Relaxed structures from a DFT study of the etch step (*Ge)2(*GeH)GeH + NH3(g) → (*Ge)(*GeH)GeH(NH2) + *GeH (NH3 breaking the Ge-Ge back bond) on Ge(100)-(2×1), with one H on each dimer atom

They can include metastable forms, forms that only their symmetry keeps from distorting, and reference structures, such as a clean host or a free molecule. Many lattices were held, and may come from another functional. Learned potentials proposed many of the starting structures, and made any amorphous part.

A slab (56 Ge, 27 H and 1 N atoms), relaxed in r2SCAN+rVV10 with the first 32 atoms held:
84
Lattice="11.3135 0 0 0 11.3135 0 0 0 25" pbc="T T F"
H 3.677 0.849 6.007
H 9.331 0.846 6
H 4.808 1.98 6.007
H 10.467 1.982 6
H 0.846 3.674 6
H 6.505 3.677 6.007
H 1.982 4.811 6
H 7.637 4.808 6.007
H 3.674 6.503 6
H 9.334 6.505 6.007
H 4.811 7.639 6
H 10.465 7.637 6.007
H 0.849 9.334 6.007
H 6.503 9.331 6
H 1.98 10.465 6.007
H 7.639 10.467 6
Ge 2.828 0 6.937
Ge 8.485 0 6.937
Ge 0 2.828 6.937
Ge 5.657 2.828 6.937
Ge 2.828 5.657 6.937
Ge 8.485 5.657 6.937
Ge 0 8.485 6.937
Ge 5.657 8.485 6.937
Ge 1.414 1.414 8.352
Ge 7.071 1.414 8.352
Ge 4.243 4.243 8.352
Ge 9.899 4.243 8.352
Ge 1.414 7.071 8.352
Ge 7.071 7.071 8.352
Ge 4.243 9.899 8.352
Ge 9.899 9.899 8.352
Ge 11.289 0.023 9.762
Ge 8.507 2.806 9.762
Ge 2.802 2.855 9.762
Ge 0.02 5.638 9.763
Ge 5.633 5.678 9.762
Ge 2.852 8.459 9.763
Ge 8.458 8.512 9.763
Ge 5.675 11.295 9.762
Ge 4.239 1.419 11.092
Ge 7.065 4.238 11.092
Ge 9.897 7.076 11.092
Ge 1.41 9.894 11.09
Ge 9.898 1.415 11.263
Ge 1.417 4.251 11.264
Ge 4.236 7.062 11.265
Ge 7.064 9.901 11.262
Ge 2.82 0.003 12.453
Ge 5.64 2.84 12.467
Ge 8.478 5.659 12.452
Ge 0.002 8.479 12.466
Ge 8.477 0.003 12.722
Ge 0.001 2.836 12.72
Ge 2.827 5.655 12.746
Ge 5.647 8.482 12.722
Ge 1.491 1.34 14.016
Ge 6.983 1.499 14.011
Ge 9.812 4.325 14.011
Ge 7.146 6.989 14.013
Ge 1.334 7.15 14.04
Ge 9.972 9.82 14.01
Ge 4.154 9.983 14.014
Ge 4.314 4.165 14.05
Ge 5.128 0.523 15.278
Ge 3.359 2.285 15.287
Ge 7.955 3.356 15.274
Ge 6.194 5.125 15.28
Ge 10.764 6.195 15.275
Ge 8.999 7.963 15.276
Ge 2.282 9.036 15.279
Ge 0.513 10.797 15.274
H 5.511 0.137 16.728
H 2.972 2.62 16.749
H 8.342 2.976 16.724
H 5.866 5.507 16.738
H 11.106 5.812 16.739
H 8.619 8.339 16.728
H 2.661 8.696 16.743
H 0.137 11.176 16.726
N 2.943 5.653 16.767
H 1.985 5.652 17.106
H 3.35 6.538 17.052
H 3.435 4.927 17.278

A slab (56 Ge, 27 H and 1 N atoms), relaxed in r2SCAN+rVV10 with the first 32 atoms held:
84
Lattice="11.3135 0 0 0 11.3135 0 0 0 25" pbc="T T F"
H 3.677 0.849 6.007
H 9.331 0.846 6
H 4.808 1.98 6.007
H 10.467 1.982 6
H 0.846 3.674 6
H 6.505 3.677 6.007
H 1.982 4.811 6
H 7.637 4.808 6.007
H 3.674 6.503 6
H 9.334 6.505 6.007
H 4.811 7.639 6
H 10.465 7.637 6.007
H 0.849 9.334 6.007
H 6.503 9.331 6
H 1.98 10.465 6.007
H 7.639 10.467 6
Ge 2.828 0 6.937
Ge 8.485 0 6.937
Ge 0 2.828 6.937
Ge 5.657 2.828 6.937
Ge 2.828 5.657 6.937
Ge 8.485 5.657 6.937
Ge 0 8.485 6.937
Ge 5.657 8.485 6.937
Ge 1.414 1.414 8.352
Ge 7.071 1.414 8.352
Ge 4.243 4.243 8.352
Ge 9.899 4.243 8.352
Ge 1.414 7.071 8.352
Ge 7.071 7.071 8.352
Ge 4.243 9.899 8.352
Ge 9.899 9.899 8.352
Ge 11.293 0.023 9.76
Ge 2.812 2.847 9.756
Ge 8.508 2.812 9.764
Ge 5.638 5.682 9.762
Ge 11.299 5.652 9.75
Ge 2.865 8.461 9.759
Ge 8.459 8.505 9.773
Ge 5.684 11.278 9.775
Ge 4.263 1.423 11.098
Ge 7.085 4.264 11.099
Ge 9.872 7.067 11.127
Ge 1.431 9.903 11.077
Ge 1.371 4.238 11.193
Ge 9.891 1.412 11.257
Ge 4.251 7.068 11.269
Ge 7.065 9.87 11.3
Ge 0.008 8.504 12.439
Ge 5.679 2.853 12.461
Ge 8.473 5.642 12.533
Ge 2.852 11.308 12.453
Ge 2.745 5.661 12.626
Ge 8.473 0.017 12.732
Ge 0.019 2.825 12.696
Ge 5.665 8.433 12.805
Ge 4.179 4.14 13.875
Ge 1.508 1.332 13.998
Ge 6.998 1.536 14.044
Ge 9.883 4.308 14.03
Ge 1.347 7.172 13.991
Ge 10.02 9.869 13.989
Ge 4.177 9.99 14.039
Ge 7.194 6.961 14.168
H 5.064 5.114 14.667
Ge 5.127 0.562 15.293
Ge 3.345 2.317 15.263
Ge 10.825 6.211 15.273
Ge 9.098 8.026 15.262
Ge 2.31 9.021 15.28
Ge 0.555 10.8 15.273
Ge 8.142 3.245 15.374
Ge 6.965 5.333 16.065
H 8.729 2.62 16.667
H 2.962 2.751 16.699
H 11.223 5.837 16.721
H 8.765 8.418 16.721
H 2.669 8.621 16.729
H 0.159 11.187 16.717
H 5.487 0.206 16.754
H 4.692 4.718 16.791
N 5.438 5.324 17.108
H 7.989 5.901 17.084
H 5.658 5.097 18.072

A slab (56 Ge, 27 H and 1 N atoms), relaxed in r2SCAN+rVV10 with the first 32 atoms held:
84
Lattice="11.3135 0 0 0 11.3135 0 0 0 25" pbc="T T F"
H 3.677 0.849 6.007
H 9.331 0.846 6
H 4.808 1.98 6.007
H 10.467 1.982 6
H 0.846 3.674 6
H 6.505 3.677 6.007
H 1.982 4.811 6
H 7.637 4.808 6.007
H 3.674 6.503 6
H 9.334 6.505 6.007
H 4.811 7.639 6
H 10.465 7.637 6.007
H 0.849 9.334 6.007
H 6.503 9.331 6
H 1.98 10.465 6.007
H 7.639 10.467 6
Ge 2.828 0 6.937
Ge 8.485 0 6.937
Ge 0 2.828 6.937
Ge 5.657 2.828 6.937
Ge 2.828 5.657 6.937
Ge 8.485 5.657 6.937
Ge 0 8.485 6.937
Ge 5.657 8.485 6.937
Ge 1.414 1.414 8.352
Ge 7.071 1.414 8.352
Ge 4.243 4.243 8.352
Ge 9.899 4.243 8.352
Ge 1.414 7.071 8.352
Ge 7.071 7.071 8.352
Ge 4.243 9.899 8.352
Ge 9.899 9.899 8.352
Ge 11.295 0.018 9.761
Ge 8.511 2.802 9.762
Ge 2.805 2.853 9.762
Ge 0.023 5.636 9.763
Ge 5.637 5.674 9.763
Ge 2.855 8.457 9.763
Ge 8.462 8.508 9.762
Ge 5.68 11.291 9.763
Ge 4.246 1.419 11.092
Ge 7.071 4.235 11.093
Ge 9.901 7.073 11.092
Ge 1.415 9.892 11.091
Ge 9.905 1.411 11.261
Ge 1.421 4.249 11.265
Ge 4.239 7.058 11.265
Ge 7.07 9.898 11.262
Ge 5.649 2.836 12.47
Ge 8.489 5.65 12.453
Ge 0.009 8.475 12.466
Ge 2.832 11.31 12.451
Ge 8.489 -0.001 12.721
Ge 0.009 2.828 12.721
Ge 2.834 5.649 12.749
Ge 5.657 8.474 12.72
Ge 1.505 1.332 14.015
Ge 6.995 1.493 14.012
Ge 9.822 4.318 14.015
Ge 7.155 6.98 14.009
Ge 1.339 7.144 14.042
Ge 9.981 9.817 14.011
Ge 4.165 9.974 14.011
Ge 4.324 4.161 14.053
Ge 5.139 0.515 15.274
Ge 3.372 2.278 15.286
Ge 7.965 3.35 15.28
Ge 6.204 5.119 15.284
Ge 10.768 6.191 15.28
Ge 9.006 7.959 15.271
Ge 2.294 9.029 15.278
Ge 0.525 10.791 15.276
H 5.519 0.129 16.724
H 2.987 2.612 16.749
H 8.349 2.972 16.731
H 5.869 5.51 16.738
H 11.103 5.816 16.746
H 8.622 8.336 16.722
H 2.677 8.69 16.743
H 0.148 11.172 16.728
N 2.818 5.546 16.784
H 1.948 5.11 17.072
H 2.787 6.504 17.12
H 3.562 5.08 17.294

A slab (56 Ge, 27 H and 1 N atoms), relaxed in r2SCAN+rVV10 with the first 32 atoms held:
84
Lattice="11.3135 0 0 0 11.3135 0 0 0 25" pbc="T T F"
H 3.677 0.849 6.007
H 9.331 0.846 6
H 4.808 1.98 6.007
H 10.467 1.982 6
H 0.846 3.674 6
H 6.505 3.677 6.007
H 1.982 4.811 6
H 7.637 4.808 6.007
H 3.674 6.503 6
H 9.334 6.505 6.007
H 4.811 7.639 6
H 10.465 7.637 6.007
H 0.849 9.334 6.007
H 6.503 9.331 6
H 1.98 10.465 6.007
H 7.639 10.467 6
Ge 2.828 0 6.937
Ge 8.485 0 6.937
Ge 0 2.828 6.937
Ge 5.657 2.828 6.937
Ge 2.828 5.657 6.937
Ge 8.485 5.657 6.937
Ge 0 8.485 6.937
Ge 5.657 8.485 6.937
Ge 1.414 1.414 8.352
Ge 7.071 1.414 8.352
Ge 4.243 4.243 8.352
Ge 9.899 4.243 8.352
Ge 1.414 7.071 8.352
Ge 7.071 7.071 8.352
Ge 4.243 9.899 8.352
Ge 9.899 9.899 8.352
Ge 11.291 0.02 9.762
Ge 8.508 2.804 9.763
Ge 2.806 2.853 9.764
Ge 0.022 5.638 9.762
Ge 5.635 5.676 9.763
Ge 2.854 8.458 9.763
Ge 8.457 8.513 9.762
Ge 5.676 11.297 9.763
Ge 4.242 1.419 11.099
Ge 7.067 4.237 11.096
Ge 9.895 7.074 11.088
Ge 1.415 9.897 11.089
Ge 9.898 1.413 11.263
Ge 1.416 4.246 11.264
Ge 4.243 7.064 11.266
Ge 7.065 9.905 11.263
Ge 2.825 -0.001 12.455
Ge 5.655 2.828 12.479
Ge 8.483 5.658 12.453
Ge 11.311 8.486 12.457
Ge 8.477 0.007 12.731
Ge 0.001 2.829 12.72
Ge 2.832 5.651 12.74
Ge 5.653 8.486 12.722
Ge 1.494 1.334 14.015
Ge 6.986 1.495 14.048
Ge 9.815 4.322 14.009
Ge 7.146 6.985 14.007
Ge 1.329 7.152 14.02
Ge 9.973 9.817 14.016
Ge 4.159 9.981 14.014
Ge 4.324 4.156 14.05
Ge 5.118 0.517 15.3
Ge 3.352 2.284 15.298
Ge 7.963 3.367 15.291
Ge 6.195 5.131 15.29
Ge 10.775 6.185 15.275
Ge 9.005 7.951 15.273
Ge 2.295 9.017 15.277
Ge 0.524 10.783 15.273
H 5.482 0.074 16.736
H 2.914 2.655 16.734
H 8.408 3.012 16.73
H 5.836 5.572 16.723
H 11.153 5.804 16.728
H 8.623 8.331 16.724
H 2.676 8.64 16.729
H 0.148 11.165 16.726
N 5.678 2.753 17.842
H 6.53 2.326 18.193
H 5.658 3.703 18.2
H 4.902 2.259 18.271

A slab (56 Ge, 27 H and 1 N atoms), relaxed in r2SCAN+rVV10 with the first 32 atoms held:
84
Lattice="11.3135 0 0 0 11.3135 0 0 0 25" pbc="T T F"
H 3.677 0.849 6.007
H 9.331 0.846 6
H 4.808 1.98 6.007
H 10.467 1.982 6
H 0.846 3.674 6
H 6.505 3.677 6.007
H 1.982 4.811 6
H 7.637 4.808 6.007
H 3.674 6.503 6
H 9.334 6.505 6.007
H 4.811 7.639 6
H 10.465 7.637 6.007
H 0.849 9.334 6.007
H 6.503 9.331 6
H 1.98 10.465 6.007
H 7.639 10.467 6
Ge 2.828 0 6.937
Ge 8.485 0 6.937
Ge 0 2.828 6.937
Ge 5.657 2.828 6.937
Ge 2.828 5.657 6.937
Ge 8.485 5.657 6.937
Ge 0 8.485 6.937
Ge 5.657 8.485 6.937
Ge 1.414 1.414 8.352
Ge 7.071 1.414 8.352
Ge 4.243 4.243 8.352
Ge 9.899 4.243 8.352
Ge 1.414 7.071 8.352
Ge 7.071 7.071 8.352
Ge 4.243 9.899 8.352
Ge 9.899 9.899 8.352
Ge 11.294 0.02 9.761
Ge 8.51 2.804 9.764
Ge 2.803 2.854 9.762
Ge 0.02 5.636 9.763
Ge 5.638 5.676 9.763
Ge 2.857 8.458 9.762
Ge 8.459 8.51 9.762
Ge 5.677 11.291 9.763
Ge 4.243 1.418 11.091
Ge 7.075 4.244 11.096
Ge 9.895 7.073 11.092
Ge 1.42 9.897 11.088
Ge 9.904 1.411 11.261
Ge 1.415 4.248 11.264
Ge 4.249 7.068 11.266
Ge 7.068 9.898 11.265
Ge 2.83 0.001 12.457
Ge 5.66 2.828 12.46
Ge 8.485 5.659 12.467
Ge 0.004 8.484 12.454
Ge 0.002 2.829 12.722
Ge 2.837 5.653 12.73
Ge 5.663 8.478 12.738
Ge 8.487 11.31 12.722
Ge 1.501 1.339 14.018
Ge 6.997 1.494 14.017
Ge 4.338 4.163 14.025
Ge 9.82 4.319 14.02
Ge 7.155 6.981 14.042
Ge 1.338 7.152 14.015
Ge 9.984 9.817 14.014
Ge 4.16 9.982 14.021
Ge 5.131 0.534 15.28
Ge 3.364 2.303 15.28
Ge 7.959 3.353 15.283
Ge 6.193 5.118 15.304
Ge 10.795 6.178 15.28
Ge 9.033 7.949 15.281
Ge 2.288 9.019 15.281
Ge 0.527 10.792 15.277
H 5.343 8.55 16.444
H 5.511 0.16 16.732
H 2.983 2.679 16.731
H 8.348 2.961 16.728
H 5.813 5.487 16.743
H 11.174 5.803 16.731
H 8.686 8.339 16.739
H 2.656 8.637 16.734
H 0.144 11.169 16.728
N 5.581 8.313 17.404
H 6.558 8.563 17.52
H 5.048 8.951 17.986

A slab (56 Ge, 27 H and 1 N atoms), relaxed in r2SCAN+rVV10 with the first 32 atoms held:
84
Lattice="11.3135 0 0 0 11.3135 0 0 0 25" pbc="T T F"
H 3.677 0.849 6.007
H 9.331 0.846 6
H 4.808 1.98 6.007
H 10.467 1.982 6
H 0.846 3.674 6
H 6.505 3.677 6.007
H 1.982 4.811 6
H 7.637 4.808 6.007
H 3.674 6.503 6
H 9.334 6.505 6.007
H 4.811 7.639 6
H 10.465 7.637 6.007
H 0.849 9.334 6.007
H 6.503 9.331 6
H 1.98 10.465 6.007
H 7.639 10.467 6
Ge 2.828 0 6.937
Ge 8.485 0 6.937
Ge 0 2.828 6.937
Ge 5.657 2.828 6.937
Ge 2.828 5.657 6.937
Ge 8.485 5.657 6.937
Ge 0 8.485 6.937
Ge 5.657 8.485 6.937
Ge 1.414 1.414 8.352
Ge 7.071 1.414 8.352
Ge 4.243 4.243 8.352
Ge 9.899 4.243 8.352
Ge 1.414 7.071 8.352
Ge 7.071 7.071 8.352
Ge 4.243 9.899 8.352
Ge 9.899 9.899 8.352
Ge 11.292 0.019 9.763
Ge 8.509 2.802 9.764
Ge 2.807 2.851 9.765
Ge 0.025 5.635 9.761
Ge 5.638 5.672 9.763
Ge 2.857 8.455 9.76
Ge 8.461 8.512 9.762
Ge 5.68 11.293 9.764
Ge 4.246 1.417 11.098
Ge 7.072 4.236 11.099
Ge 9.9 7.072 11.085
Ge 1.419 9.893 11.086
Ge 9.899 1.411 11.265
Ge 1.416 4.243 11.265
Ge 4.246 7.062 11.263
Ge 7.072 9.904 11.265
Ge 5.656 2.829 12.479
Ge 8.493 5.653 12.452
Ge 0.004 8.481 12.455
Ge 2.832 11.305 12.452
Ge 8.484 0.002 12.737
Ge 0.001 2.827 12.722
Ge 2.835 5.649 12.737
Ge 5.659 8.48 12.718
Ge 1.5 1.331 14.005
Ge 6.991 1.497 14.046
Ge 4.328 4.158 14.05
Ge 9.819 4.318 14.017
Ge 7.157 6.984 14.004
Ge 1.336 7.151 14.02
Ge 9.985 9.813 14.018
Ge 4.167 9.974 14.013
Ge 5.121 0.518 15.292
Ge 3.353 2.283 15.289
Ge 7.961 3.367 15.297
Ge 6.199 5.136 15.29
Ge 10.786 6.183 15.277
Ge 9.015 7.948 15.272
Ge 2.302 9.015 15.278
Ge 0.536 10.786 15.274
H 5.484 0.088 16.733
H 2.903 2.638 16.727
H 8.39 3.004 16.738
H 5.841 5.585 16.72
H 11.164 5.803 16.73
H 8.629 8.326 16.724
H 2.682 8.638 16.731
H 0.159 11.169 16.726
N 5.544 2.954 17.843
H 4.771 3.561 18.093
H 5.358 2.051 18.27
H 6.372 3.33 18.294

A slab (56 Ge, 27 H and 1 N atoms), relaxed in r2SCAN+rVV10 with the first 32 atoms held:
84
Lattice="11.3135 0 0 0 11.3135 0 0 0 25" pbc="T T F"
H 3.677 0.849 6.007
H 9.331 0.846 6
H 4.808 1.98 6.007
H 10.467 1.982 6
H 0.846 3.674 6
H 6.505 3.677 6.007
H 1.982 4.811 6
H 7.637 4.808 6.007
H 3.674 6.503 6
H 9.334 6.505 6.007
H 4.811 7.639 6
H 10.465 7.637 6.007
H 0.849 9.334 6.007
H 6.503 9.331 6
H 1.98 10.465 6.007
H 7.639 10.467 6
Ge 2.828 0 6.937
Ge 8.485 0 6.937
Ge 0 2.828 6.937
Ge 5.657 2.828 6.937
Ge 2.828 5.657 6.937
Ge 8.485 5.657 6.937
Ge 0 8.485 6.937
Ge 5.657 8.485 6.937
Ge 1.414 1.414 8.352
Ge 7.071 1.414 8.352
Ge 4.243 4.243 8.352
Ge 9.899 4.243 8.352
Ge 1.414 7.071 8.352
Ge 7.071 7.071 8.352
Ge 4.243 9.899 8.352
Ge 9.899 9.899 8.352
Ge 5.662 0.014 9.751
Ge 11.289 0.022 9.76
Ge 8.501 2.805 9.765
Ge 2.81 2.851 9.773
Ge 0.037 5.627 9.775
Ge 5.63 5.677 9.763
Ge 2.852 8.449 9.761
Ge 8.467 8.499 9.754
Ge 4.248 1.441 11.13
Ge 7.045 4.226 11.098
Ge 9.891 7.047 11.096
Ge 1.408 9.883 11.078
Ge 7.074 9.938 11.19
Ge 9.899 1.42 11.258
Ge 1.446 4.245 11.3
Ge 4.245 7.062 11.272
Ge 2.808 11.306 12.44
Ge 5.666 2.845 12.54
Ge 8.457 5.632 12.459
Ge 0.004 8.459 12.451
Ge 5.654 8.567 12.628
Ge 11.298 2.838 12.731
Ge 8.488 11.288 12.692
Ge 2.886 5.64 12.809
Ge 7.174 7.132 13.877
Ge 1.447 1.293 13.992
Ge 7.002 1.421 14.02
Ge 9.778 4.316 14.04
Ge 1.32 7.129 14.033
Ge 9.979 9.799 13.997
Ge 4.139 9.965 13.992
Ge 4.367 4.128 14.193
H 6.2 6.255 14.679
Ge 5.101 0.487 15.273
Ge 3.29 2.216 15.265
Ge 10.751 6.182 15.294
Ge 8.998 7.964 15.264
Ge 2.286 8.998 15.275
Ge 0.51 10.758 15.27
Ge 8.091 3.138 15.367
Ge 6.035 4.301 16.103
H 8.724 2.545 16.65
H 5.482 0.091 16.719
H 2.898 2.536 16.728
H 8.564 8.357 16.695
H 2.69 8.636 16.725
H 0.127 11.151 16.715
H 11.116 5.818 16.751
H 6.524 6.618 16.761
H 5.426 3.285 17.104
N 6.333 5.738 17.225
H 5.57 5.874 17.879

A slab (56 Ge, 27 H and 1 N atoms), relaxed in r2SCAN+rVV10 with the first 32 atoms held:
84
Lattice="11.3135 0 0 0 11.3135 0 0 0 25" pbc="T T F"
H 3.677 0.849 6.007
H 9.331 0.846 6
H 4.808 1.98 6.007
H 10.467 1.982 6
H 0.846 3.674 6
H 6.505 3.677 6.007
H 1.982 4.811 6
H 7.637 4.808 6.007
H 3.674 6.503 6
H 9.334 6.505 6.007
H 4.811 7.639 6
H 10.465 7.637 6.007
H 0.849 9.334 6.007
H 6.503 9.331 6
H 1.98 10.465 6.007
H 7.639 10.467 6
Ge 2.828 0 6.937
Ge 8.485 0 6.937
Ge 0 2.828 6.937
Ge 5.657 2.828 6.937
Ge 2.828 5.657 6.937
Ge 8.485 5.657 6.937
Ge 0 8.485 6.937
Ge 5.657 8.485 6.937
Ge 1.414 1.414 8.352
Ge 7.071 1.414 8.352
Ge 4.243 4.243 8.352
Ge 9.899 4.243 8.352
Ge 1.414 7.071 8.352
Ge 7.071 7.071 8.352
Ge 4.243 9.899 8.352
Ge 9.899 9.899 8.352
Ge 5.662 0.013 9.751
Ge 11.289 0.022 9.76
Ge 8.501 2.806 9.764
Ge 2.81 2.853 9.772
Ge 0.037 5.628 9.775
Ge 5.629 5.677 9.762
Ge 2.851 8.45 9.761
Ge 8.466 8.501 9.756
Ge 4.245 1.439 11.127
Ge 7.046 4.228 11.096
Ge 9.89 7.048 11.096
Ge 1.406 9.882 11.078
Ge 7.074 9.939 11.194
Ge 9.898 1.421 11.257
Ge 1.445 4.246 11.299
Ge 4.244 7.063 11.271
Ge 2.805 11.305 12.439
Ge 5.67 2.839 12.533
Ge 8.456 5.636 12.458
Ge 0.003 8.458 12.455
Ge 5.652 8.565 12.632
Ge 11.294 2.841 12.729
Ge 8.487 11.292 12.696
Ge 2.88 5.646 12.806
Ge 7.175 7.133 13.88
Ge 1.442 1.295 13.987
Ge 7.002 1.427 14.028
Ge 9.775 4.318 14.038
Ge 1.323 7.134 14.039
Ge 9.981 9.806 13.999
Ge 4.137 9.966 13.991
Ge 4.354 4.118 14.169
H 6.208 6.25 14.68
Ge 5.098 0.488 15.272
Ge 3.284 2.215 15.261
Ge 10.752 6.183 15.291
Ge 9.001 7.967 15.264
Ge 2.29 9.002 15.281
Ge 0.514 10.76 15.272
Ge 8.071 3.164 15.367
Ge 5.985 4.337 16.065
H 5.475 0.092 16.72
H 2.893 2.549 16.72
H 8.701 2.579 16.658
H 11.111 5.815 16.75
H 8.567 8.351 16.7
H 2.691 8.644 16.73
H 0.127 11.157 16.715
H 6.652 6.588 16.81
H 5.408 3.317 17.085
N 6.008 5.865 17.105
H 6.177 5.647 18.081

A slab (56 Ge, 27 H and 1 N atoms), relaxed in r2SCAN+rVV10 with the first 32 atoms held:
84
Lattice="11.3135 0 0 0 11.3135 0 0 0 25" pbc="T T F"
H 3.677 0.848 6.007
H 9.331 0.846 6
H 4.808 1.98 6.007
H 10.467 1.982 6
H 0.846 3.674 6
H 6.505 3.677 6.007
H 1.982 4.811 6
H 7.637 4.808 6.007
H 3.674 6.503 6
H 9.334 6.505 6.007
H 4.811 7.639 6
H 10.465 7.637 6.007
H 0.848 9.334 6.007
H 6.503 9.331 6
H 1.98 10.465 6.007
H 7.639 10.467 6
Ge 2.828 0 6.937
Ge 8.485 0 6.937
Ge 0 2.828 6.937
Ge 5.657 2.828 6.937
Ge 2.828 5.657 6.937
Ge 8.485 5.657 6.937
Ge 0 8.485 6.937
Ge 5.657 8.485 6.937
Ge 1.414 1.414 8.352
Ge 7.071 1.414 8.352
Ge 4.243 4.243 8.352
Ge 9.899 4.243 8.352
Ge 1.414 7.071 8.352
Ge 7.071 7.071 8.352
Ge 4.243 9.899 8.352
Ge 9.899 9.899 8.352
Ge 11.301 5.65 9.75
Ge 11.29 0.025 9.76
Ge 2.813 2.847 9.756
Ge 8.509 2.812 9.764
Ge 5.638 5.683 9.763
Ge 2.863 8.463 9.759
Ge 8.461 8.503 9.774
Ge 5.685 11.277 9.775
Ge 4.264 1.421 11.096
Ge 7.086 4.264 11.098
Ge 9.877 7.066 11.127
Ge 1.43 9.907 11.076
Ge 1.371 4.236 11.193
Ge 9.892 1.413 11.26
Ge 4.246 7.067 11.269
Ge 7.066 9.869 11.299
Ge 0.009 8.507 12.438
Ge 5.679 2.854 12.458
Ge 8.478 5.642 12.531
Ge 2.85 11.311 12.454
Ge 2.743 5.659 12.628
Ge 8.472 0.017 12.732
Ge 0.021 2.824 12.699
Ge 5.663 8.433 12.802
Ge 4.179 4.138 13.874
Ge 1.51 1.333 14.003
Ge 6.995 1.536 14.04
Ge 9.886 4.309 14.028
Ge 1.344 7.172 13.991
Ge 10.023 9.872 13.988
Ge 4.174 9.99 14.036
Ge 7.197 6.963 14.16
H 5.066 5.107 14.668
Ge 5.128 0.559 15.29
Ge 3.351 2.314 15.262
Ge 10.821 6.215 15.273
Ge 9.096 8.031 15.259
Ge 2.311 9.017 15.282
Ge 0.556 10.799 15.276
Ge 8.144 3.244 15.367
Ge 6.974 5.336 16.056
H 5.492 0.2 16.75
H 8.73 2.618 16.661
H 2.967 2.749 16.698
H 11.218 5.84 16.721
H 8.759 8.421 16.717
H 2.673 8.617 16.73
H 0.156 11.185 16.719
H 4.712 4.693 16.787
N 5.445 5.321 17.093
H 7.994 5.908 17.077
H 5.658 5.135 18.067
